Relaxed crystal structures

BeSiO3 (Cmce), relaxed in r2SCAN:
{"group": "Cmce", "cell": {"a": 8.666, "b": 4.618, "c": 10.473}, "sites": [["Be", "8d", 0.2436, 0, 0], ["Si", "8f", 0, 0.1843, 0.3385], ["O", "8f", 0, 0.1548, 0.701], ["O", "16g", 0.1537, 0.2463, 0.4219]]}

BeSiO3 (R-3m), relaxed in r2SCAN:
{"group": "R-3m", "cell": {"a": 10.402, "c": 10.13}, "sites": [["Be", "18h", 0.0975, 0.9025, 0.334], ["Si", "18h", 0.1634, 0.8366, 0.0597], ["O", "18f", 0.2437, 0, 0], ["O", "18h", 0.084, 0.916, 0.6583], ["O", "18h", 0.1641, 0.8359, 0.2193]]}

AlBO3 (P21/c), relaxed in HSE06:
{"group": "P2_1/c", "cell": {"a": 8.728, "b": 7.921, "c": 4.69, "beta": 108.55}, "sites": [["Al", "4e", 0.2487, 0.6476, 0.2087], ["Al", "4e", 0.2588, 0.0374, 0.2019], ["B", "4e", 0.0467, 0.3334, 0.3045], ["B", "4e", 0.5555, 0.8321, 0.2226], ["O", "4e", 0.8668, 0.3397, 0.193], ["O", "4e", 0.1247, 0.4944, 0.3158], ["O", "4e", 0.1044, 0.2908, 0.6318], ["O", "4e", 0.3741, 0.8403, 0.1182], ["O", "4e", 0.635, 0.9751, 0.3957], ["O", "4e", 0.6025, 0.6851, 0.4333]]}
